Relaxed structures from a DFT study of the aqueous equilibrium [NbOF2(OH)2(H2O)]⁻ ⇌ [NbOF2(OH)3]²⁻ + H⁺

They can include metastable forms and fragments. Learned potentials proposed many of the starting structures.

A dissolved species (2 F, 3 H, 1 Nb and 4 O atoms, charge -2, singlet), relaxed in B3LYP-D4 in a continuum of water:
10
pbc="F F F"
Nb 0.242 -0.283 -0.333
F 0.765 1.022 -1.79
F -0.633 1.414 0.616
O 0.942 -1.741 -1.048
O -0.449 -1.247 1.3
O -1.55 -0.388 -1.27
O 1.912 0.342 0.626
H -0.911 -0.668 1.923
H -2.147 0.354 -1.098
H 1.828 1.197 1.073

A dissolved species (2 F, 1 H, 1 Nb and 3 O atoms, charge -2, singlet), relaxed in B3LYP-D4 in a continuum of water:
7
pbc="F F F"
Nb 0.316 -0.27 0.211
F -0.488 -1.022 -1.479
F 0.717 0.967 1.738
O 2.013 -0.41 -0.36
O -0.146 -1.675 1.23
O -0.95 1.284 -0.267
H -1.462 1.126 -1.073

A dissolved species (2 F, 3 H, 1 Nb and 4 O atoms, charge -2, singlet), relaxed in B3LYP-D4 in a continuum of water:
10
pbc="F F F"
Nb 0.357 0.267 0.09
F -0.583 -1.598 0.526
F 2.031 -0.597 0.779
O 1.003 -0.597 -1.654
O 0.955 1.922 -0.103
O -1.406 0.662 -0.779
O -0.226 0.604 2.004
H 0.48 -0.372 -2.436
H -1.99 -0.109 -0.836
H -0.621 -0.183 2.41

A dissolved species (2 F, 1 H, 1 Nb and 3 O atoms, charge -2, singlet), relaxed in B3LYP-D4 in a continuum of water:
7
pbc="F F F"
Nb 0.248 -0.252 -0.073
F 1.211 0.549 1.518
F 1.945 -1.368 -0.074
O -0.867 -1.649 0.042
O 0.397 0.229 -1.794
O -1.076 1.214 0.474
H -1.858 1.277 -0.094

A dissolved species (2 F, 3 H, 1 Nb and 4 O atoms, charge -2, singlet), relaxed in B3LYP-D4 in a continuum of water:
10
pbc="F F F"
Nb 0.149 -0.059 -0.103
F 1.253 1.698 -0.396
F 1.612 -0.979 -1.17
O -1.076 1.193 0.899
O -0.821 -1.512 0.165
O -0.652 0.442 -1.912
O 1.389 -0.28 1.501
H 1.291 -1.104 2
H -1.861 0.79 1.295
H -1.285 -0.19 -2.28

A dissolved species (2 F, 1 H, 1 Nb and 3 O atoms, charge -2, singlet), relaxed in B3LYP-D4 in a continuum of water:
7
pbc="F F F"
Nb 0.242 -0.263 0.048
F 1.568 1.269 0.044
F 1.978 -1.277 0.34
O -0.249 -1.204 -1.395
O -0.573 -0.95 1.489
O -1.014 1.332 -0.228
H -1.951 1.095 -0.297

A dissolved species with 12 outer waters (2 F, 27 H, 1 Nb and 16 O atoms, charge -2, singlet), relaxed in B3LYP-D4 in a continuum of water:
46
pbc="F F F"
Nb 0.465 0.674 -1.284
F 0.435 2.277 -2.508
F -0.419 2.176 0.152
O 1.202 -0.527 -2.33
O 0.187 -0.529 0.315
O -1.427 0.362 -1.879
O 2.185 1.391 -0.549
H -0.184 -0.085 1.101
H -2.177 0.886 -1.56
H 2.172 2.02 0.201
O 4.162 -0.364 -0.084
H 3.472 0.33 -0.279
H 4.861 0.104 0.395
O 1.661 2.939 1.778
H 0.814 2.837 1.295
H 1.708 2.136 2.344
O -3.01 2.298 -0.297
H -2.064 2.384 -0.018
H -3.495 2.99 0.176
O 1.519 -4.051 0.267
H 2.271 -4.657 0.185
H 1.879 -3.257 0.732
O -3.422 -0.06 1.337
H -2.984 -0.842 0.923
H -3.363 0.66 0.675
O -1.105 0.949 2.509
H -0.932 1.58 1.781
H -1.965 0.536 2.256
O -2.02 -2.272 -2.417
H -1.836 -1.307 -2.299
H -1.127 -2.688 -2.405
O 1.573 0.526 3.299
H 0.605 0.519 3.143
H 1.908 -0.222 2.762
O 0.63 -3.221 -2.266
H 0.926 -2.283 -2.313
H 0.92 -3.526 -1.376
O -1.982 -2.241 0.387
H -2.164 -2.387 -0.568
H -1.143 -1.722 0.364
O 2.284 -1.68 1.484
H 3.052 -1.301 0.997
H 1.501 -1.274 1.019
O -1.992 3.581 -2.747
H -1.115 3.145 -2.71
H -2.466 3.198 -1.984

A dissolved species with 12 outer waters (2 F, 27 H, 1 Nb and 16 O atoms, charge -2, singlet), relaxed in B3LYP-D4 in a continuum of water:
46
pbc="F F F"
Nb -0.191 0.573 -0.351
F -0.019 1.767 -1.935
F -1.622 2.099 0.245
O 0.878 -0.749 -0.917
O -0.538 -0.206 1.417
O -1.865 -0.194 -1.191
O 1.186 1.828 0.427
H -1.213 0.106 2.068
H -2.686 0.316 -1.13
H 1.675 1.466 1.2
O 2.647 -1.715 0.935
H 2.022 -1.406 0.233
H 3.484 -1.867 0.473
O -3.989 1.795 1.322
H -4.311 2.666 1.598
H -3.125 1.969 0.869
O -3.362 -2.337 2.974
H -2.628 -2.599 2.358
H -4.169 -2.398 2.441
O 2.052 0.378 -4.9
H 2.453 0.253 -4.002
H 2.656 -0.078 -5.503
O 3.097 0.048 -2.381
H 3.217 0.954 -2.01
H 2.329 -0.302 -1.874
O -2.566 0.332 3.213
H -2.915 -0.589 3.173
H -3.167 0.857 2.636
O 0.656 -3.078 -2.273
H 0.805 -2.23 -1.781
H 1.179 -3.737 -1.792
O 2.658 0.575 2.474
H 3.559 0.927 2.518
H 2.736 -0.267 1.961
O -0.769 4.622 0.372
H -1.076 3.686 0.327
H 0.196 4.55 0.423
O -1.993 -2.905 -1.311
H -1.118 -3.1 -1.713
H -2.027 -1.914 -1.31
O -1.221 -2.862 1.37
H -1.522 -2.978 0.438
H -0.888 -1.93 1.388
O 3.153 2.576 -1.225
H 2.417 2.344 -0.587
H 3.923 2.756 -0.666
